Relaxed surfaces of Co2OsTe2Ge4 (P21/c)

Miller indices refer to the conventional cell with roughly a = 9.4 Å, b = 6.2 Å, c = 6.2 Å, beta = 120.2°. A slab's termination, or an adsorbate's site, needn't be the most stable one. Unless it was free, the lattice is the bulk crystal's, which may come from another functional.

A (100) slab (8 Co, 16 Ge, 4 Os and 8 Te atoms), relaxed in r2SCAN:
36
Lattice="6.2205 0 0 0 6.4201 0 0 0 29.2952" pbc="T T F"
Te 2.381 1.331 7.128
Te 0.729 4.541 7.128
Co 0.045 2.248 7.964
Co 3.065 5.458 7.964
Ge 5.187 0.057 8.304
Ge 4.144 3.267 8.304
Ge 1.29 2.679 9.764
Ge 1.82 5.889 9.764
Os 6.199 0.787 10.484
Os 3.132 3.997 10.484
Ge 4.33 2.071 11.18
Ge 5.001 5.282 11.18
Ge 1.013 1.558 12.607
Ge 2.097 4.768 12.607
Co 3.092 2.619 13.086
Co 0.018 5.829 13.086
Te 3.846 0.243 13.785
Te 5.485 3.454 13.785
Te 2.375 2.959 15.51
Te 0.735 6.169 15.51
Co 3.128 0.584 16.21
Co 6.203 3.794 16.21
Ge 5.207 1.645 16.688
Ge 4.124 4.855 16.688
Ge 1.891 1.131 18.115
Ge 1.219 4.341 18.115
Os 0.022 2.416 18.811
Os 3.089 5.626 18.811
Ge 4.93 0.524 19.532
Ge 4.4 3.734 19.532
Ge 1.034 3.146 20.991
Ge 2.077 6.356 20.991
Co 6.175 0.955 21.331
Co 3.155 4.165 21.331
Te 3.84 1.871 22.167
Te 5.491 5.081 22.167

A (30-2) slab (16 Co, 32 Ge, 8 Os and 16 Te atoms), relaxed in r2SCAN:
72
Lattice="6.2205 0 0 0 19.2298 0 0 0 24.2146" pbc="T T F"
Te 0.697 0.166 7.286
Ge 1.299 6.944 7.32
Te 2.413 9.781 7.286
Ge 1.812 16.559 7.32
Ge 1.96 3.387 7.847
Ge 1.15 13.002 7.847
Co 0.119 8.728 7.919
Co 2.991 18.343 7.919
Os 3.057 5.543 7.961
Os 0.053 15.158 7.961
Ge 4.22 7.726 8.249
Ge 5.111 17.341 8.249
Co 0.042 2.289 8.378
Co 3.068 11.904 8.378
Te 3.846 1.407 8.542
Ge 5.082 4.316 8.517
Te 5.485 11.022 8.542
Ge 4.248 13.931 8.517
Ge 1.92 5.268 9.97
Ge 1.19 14.883 9.97
Te 0.752 8.185 10.212
Te 2.358 17.8 10.212
Ge 1.04 1.738 10.376
Ge 2.07 11.353 10.376
Co 3.134 7.169 10.469
Co 6.197 16.784 10.469
Os 6.218 4.001 10.693
Os 3.113 13.615 10.693
Co 3.111 0.828 11.012
Co -0.001 10.443 11.012
Ge 5.182 6.198 11.077
Ge 4.148 15.813 11.077
Te 3.84 9.42 11.342
Te 5.491 19.035 11.342
Ge 4.311 2.782 11.479
Ge 5.02 12.397 11.479
Ge 1.201 3.62 12.736
Ge 1.909 13.235 12.736
Te 2.38 6.597 12.873
Te 0.73 16.212 12.873
Ge 2.072 0.204 13.137
Ge 1.038 9.819 13.137
Co 0.001 5.574 13.203
Co 3.11 15.189 13.203
Os 3.107 2.402 13.522
Os 0.003 12.017 13.522
Co 3.086 8.848 13.746
Co 0.024 18.463 13.746
Ge 4.15 4.664 13.839
Ge 5.181 14.279 13.839
Te 5.468 7.832 14.002
Te 3.862 17.447 14.002
Ge 5.03 1.134 14.244
Ge 4.301 10.749 14.244
Ge 1.972 2.086 15.698
Te 0.735 4.995 15.673
Ge 1.138 11.701 15.698
Te 2.375 14.61 15.673
Co 3.152 4.113 15.837
Co 6.179 13.728 15.837
Ge 2.001 8.291 15.965
Ge 1.11 17.906 15.965
Os 6.168 0.859 16.253
Co 6.101 7.289 16.295
Os 3.163 10.474 16.253
Co 3.23 16.904 16.295
Ge 5.07 3.015 16.367
Ge 4.261 12.63 16.367
Te 3.807 6.236 16.928
Ge 4.922 9.073 16.895
Te 5.524 15.851 16.928
Ge 4.409 18.688 16.895

A (011) slab (12 Co, 24 Ge, 6 Os and 12 Te atoms), relaxed in r2SCAN:
54
Lattice="8.9394 0 0 -3.4607 8.9744 0 0 0 26.6045" pbc="T T F"
Ge 5.558 0.349 7.246
Ge 4.773 3.887 7.297
Te 2.754 5.946 7.605
Te 6.559 5.82 8.461
Ge 7.453 2.828 8.835
Ge 4.894 8.928 8.895
Ge 2.928 1.225 9.034
Os 5.19 2.019 8.969
Co 2.746 8.175 9.135
Co -1.849 8.238 9.204
Os 0.684 1.972 9.256
Co -0.223 4.706 9.406
Co 4.22 4.755 9.396
Ge 2.028 4.002 9.731
Te 0.416 7.175 9.778
Ge 5.654 0.6 10.894
Te 3.902 6.706 10.907
Ge 4.999 3.462 11.108
Ge -2.486 7.747 11.36
Ge 0.313 1.793 11.522
Te -1.337 4.52 11.631
Te 2.123 4.164 12.632
Ge 0.604 7.246 12.686
Ge 3.094 1.126 13.112
Co -1.592 6.504 13.197
Os 0.857 0.314 13.302
Os 5.327 0.314 13.302
Co 2.838 6.532 13.251
Co -0.155 3.099 13.407
Co 4.355 3.071 13.354
Ge 4.1 8.477 13.492
Ge 6.589 2.356 13.919
Te 5.07 5.438 13.972
Te -0.409 5.083 14.973
Ge -2.06 7.81 15.083
Ge 0.74 1.855 15.244
Ge 2.194 6.141 15.496
Ge 5 0.029 15.711
Te 3.291 2.897 15.698
Te 6.778 2.428 16.826
Ge 5.165 5.601 16.874
Co 2.973 4.848 17.208
Co -1.523 4.897 17.199
Os -2.43 7.631 17.349
Co 0.103 1.365 17.401
Co 4.447 1.428 17.47
Os 2.004 7.584 17.635
Ge 4.265 8.378 17.571
Ge 2.299 0.675 17.709
Ge -0.26 6.774 17.77
Te 0.634 3.783 18.143
Te 4.44 3.657 18.999
Ge 2.421 5.716 19.307
Ge 5.095 0.279 19.359

A (311) slab (24 Co, 48 Ge, 12 Os and 24 Te atoms), relaxed in r2SCAN:
108
Lattice="8.9394 0 0 0.5857 18.7094 0 0 0 29.2663" pbc="T T F"
Ge 6.347 15.94 7.207
Te 4.388 12.847 7.669
Te 7.829 11.551 8.016
Co 6.789 13.862 7.992
Co 2.277 14.01 8.217
Ge 8.965 14.48 8.252
Ge 3.58 15.718 9
Ge 1.559 12.055 9.171
Ge 4.819 0.088 9.511
Os 5.825 16.304 9.509
Te 9.092 8.678 9.612
Ge 4.633 10.903 9.83
Os 1.3 15.911 9.76
Co 2.429 9.973 9.914
Co 6.95 10.062 9.868
Ge 8.098 16.873 9.972
Te 3.628 7.786 10.084
Ge 6.147 13.921 10.097
Te 2.73 1.342 11.108
Ge 6.253 8.249 11.196
Ge 8.121 11.4 11.201
Ge 0.86 14.319 11.357
Ge 2.612 17.165 11.444
Te 4.821 4.774 11.537
Te 6.558 0.596 11.619
Os 1.408 12.045 11.698
Os 5.868 12.121 11.665
Co 9.308 17.893 11.658
Co 4.803 17.995 11.665
Co 7.083 6.074 11.849
Te 8.293 3.873 11.914
Co 2.685 6.099 11.851
Ge 0.347 6.931 11.85
Ge 1.868 9.717 12.06
Ge 3.632 12.785 12.07
Ge 5.585 15.89 12.094
Ge 1.94 4.208 13.079
Ge 3.846 7.436 13.228
Te 8.176 16.296 13.197
Ge 5.53 10.405 13.302
Te 0.466 0.724 13.549
Ge 7.157 13.184 13.488
Co 4.915 14.094 13.527
Co 7.18 2.045 13.622
Co 9.369 14.05 13.615
Co 2.737 2.003 13.662
Ge 4.941 2.959 13.659
Os 1.582 8.053 13.704
Os 6.066 8.127 13.696
Te 2.705 15.376 13.727
Ge 6.527 5.788 13.986
Te 4.522 18.489 14.085
Ge 8.296 8.74 14.233
Ge 1.274 11.841 14.174
Ge 8.422 3.378 15.033
Ge 6.505 0.277 15.092
Te 3.842 12.339 15.181
Ge 1.252 6.33 15.281
Te 5.66 15.451 15.539
Os 1.713 3.991 15.57
Os 6.197 4.065 15.562
Ge 2.837 9.159 15.607
Co 0.599 10.073 15.645
Co 5.042 10.116 15.605
Te 7.313 11.394 15.718
Co 3.45 16.734 15.74
Co 7.935 16.778 15.651
Ge 1.207 17.644 15.779
Ge 2.249 1.713 15.964
Ge 3.933 4.682 16.038
Te 9.128 14.531 16.069
Ge 5.839 7.91 16.187
Ge 5.911 2.402 17.206
Ge 2.78 14.938 17.173
Ge 4.733 18.043 17.197
Ge 7.432 5.187 17.416
Co 0.696 6.044 17.418
Co 5.094 6.02 17.415
Te 8.426 8.245 17.353
Os 6.371 0.073 17.568
Te 1.221 11.522 17.648
Co 3.561 12.833 17.601
Co 7.996 12.935 17.609
Os 2.497 18.707 17.601
Te 2.958 7.345 17.73
Ge 5.753 13.663 17.822
Ge 7.505 16.509 17.91
Ge 8.597 0.719 18.065
Ge 1.526 3.869 18.07
Te 5.049 10.776 18.159
Te 4.151 4.332 19.182
Ge 2.217 16.907 19.169
Ge 9.206 13.955 19.294
Ge 3.146 1.215 19.436
Co 0.829 2.057 19.399
Co 5.35 2.145 19.353
Os 7.065 14.917 19.506
Te 7.626 3.441 19.654
Ge 2.96 12.03 19.755
Os 2.54 14.524 19.758
Ge 6.22 0.063 20.095
Ge 4.785 15.11 20.267
Ge 8.34 16.348 21.014
Co 6.087 16.818 21.049
Te 8.89 0.567 21.25
Co 1.576 16.965 21.274
Te 3.977 17.981 21.597
Ge 2.018 14.887 22.059
